Relaxed crystal structures

LaEu2Pt7B2 (R-3m), relaxed in r2SCAN:
{"group": "R-3m", "cell": {"a": 5.556, "c": 23.157}, "sites": [["La", "3a", 0, 0, 0], ["Eu", "6c", 0, 0, 0.1456], ["Pt", "3b", 0, 0, 0.5], ["Pt", "18h", 0.1654, 0.8346, 0.3991], ["B", "6c", 0, 0, 0.3307]]}

La3Ir7B2 (R-3m), relaxed in PBE:
{"group": "R-3m", "cell": {"a": 5.517, "c": 22.966}, "sites": [["La", "3a", 0, 0, 0], ["La", "6c", 0, 0, 0.1431], ["Ir", "3b", 0, 0, 0.5], ["Ir", "18h", 0.1637, 0.8363, 0.4004], ["B", "6c", 0, 0, 0.3324]]}

LaY2Ir9 (R-3m), relaxed in r2SCAN:
{"group": "R-3m", "cell": {"a": 5.326, "c": 26.135}, "sites": [["La", "3a", 0, 0, 0], ["Y", "6c", 0, 0, 0.1397], ["Ir", "3b", 0, 0, 0.5], ["Ir", "18h", 0.1658, 0.8342, 0.4157], ["Ir", "6c", 0, 0, 0.3324]]}

LaYIr4 (R-3m), relaxed in r2SCAN:
{"group": "R-3m", "cell": {"a": 5.394, "c": 26.389}, "sites": [["La", "6c", 0, 0, 0.0624], ["Y", "6c", 0, 0, 0.4379], ["Ir", "6c", 0, 0, 0.2497], ["Ir", "9e", 0.5, 0, 0], ["Ir", "9d", 0.5, 0, 0.5]]}

LaCeIr4 (R-3m), relaxed in r2SCAN:
{"group": "R-3m", "cell": {"a": 5.418, "c": 26.515}, "sites": [["La", "6c", 0, 0, 0.0624], ["Ce", "6c", 0, 0, 0.4384], ["Ir", "6c", 0, 0, 0.25], ["Ir", "9e", 0.5, 0, 0], ["Ir", "9d", 0.5, 0, 0.5]]}

LaYOsIr3 (R-3m), relaxed in r2SCAN:
{"group": "R-3m", "cell": {"a": 5.472, "c": 25.711}, "sites": [["La", "6c", 0, 0, 0.0629], ["Y", "6c", 0, 0, 0.4367], ["Os", "6c", 0, 0, 0.2499], ["Ir", "9e", 0.5, 0, 0], ["Ir", "9d", 0.5, 0, 0.5]]}

CaLaIr4 (R-3m), relaxed in r2SCAN:
{"group": "R-3m", "cell": {"a": 5.394, "c": 26.404}, "sites": [["La", "6c", 0, 0, 0.064], ["Ca", "6c", 0, 0, 0.4394], ["Ir", "6c", 0, 0, 0.2497], ["Ir", "9e", 0.5, 0, 0], ["Ir", "9d", 0.5, 0, 0.5]]}

LaCeOs4 (R-3m), relaxed in r2SCAN:
{"group": "R-3m", "cell": {"a": 5.406, "c": 26.582}, "sites": [["La", "6c", 0, 0, 0.0624], ["Ce", "6c", 0, 0, 0.4372], ["Os", "6c", 0, 0, 0.2498], ["Os", "9e", 0.5, 0, 0], ["Os", "9d", 0.5, 0, 0.5]]}

LaTi2Be9 (R-3m), relaxed in PBE:
{"group": "R-3m", "cell": {"a": 4.711, "c": 22.208}, "sites": [["La", "3a", 0, 0, 0], ["Ti", "6c", 0, 0, 0.1474], ["Be", "3b", 0, 0, 0.5], ["Be", "18h", 0.1689, 0.8311, 0.4194], ["Be", "6c", 0, 0, 0.3348]]}

LaMg2Ni7B2 (R-3m), relaxed in r2SCAN:
{"group": "R-3m", "cell": {"a": 5.042, "c": 20.635}, "sites": [["La", "3a", 0, 0, 0], ["Mg", "6c", 0, 0, 0.153], ["Ni", "3b", 0, 0, 0.5], ["Ni", "18h", 0.1646, 0.8354, 0.4027], ["B", "6c", 0, 0, 0.3325]]}

LaYIr3Si (R-3m), relaxed in r2SCAN:
{"group": "R-3m", "cell": {"a": 5.608, "c": 23.83}, "sites": [["La", "6c", 0, 0, 0.0633], ["Y", "6c", 0, 0, 0.4368], ["Si", "6c", 0, 0, 0.2503], ["Ir", "9e", 0.5, 0, 0], ["Ir", "9d", 0.5, 0, 0.5]]}

LaYIr3Pt (R-3m), relaxed in r2SCAN:
{"group": "R-3m", "cell": {"a": 5.42, "c": 26.368}, "sites": [["La", "6c", 0, 0, 0.0623], ["Y", "6c", 0, 0, 0.4386], ["Pt", "6c", 0, 0, 0.2497], ["Ir", "9e", 0.5, 0, 0], ["Ir", "9d", 0.5, 0, 0.5]]}

LaY2Ir7B2 (R-3m), relaxed in r2SCAN:
{"group": "R-3m", "cell": {"a": 5.425, "c": 22.594}, "sites": [["La", "3a", 0, 0, 0], ["Y", "6c", 0, 0, 0.1438], ["Ir", "3b", 0, 0, 0.5], ["Ir", "18h", 0.1665, 0.8335, 0.4035], ["B", "6c", 0, 0, 0.3354]]}

La3Ir7B2 (R-3m), relaxed in r2SCAN:
{"group": "R-3m", "cell": {"a": 5.496, "c": 22.852}, "sites": [["La", "3a", 0, 0, 0], ["La", "6c", 0, 0, 0.1432], ["Ir", "3b", 0, 0, 0.5], ["Ir", "18h", 0.1632, 0.8368, 0.4002], ["B", "6c", 0, 0, 0.3319]]}
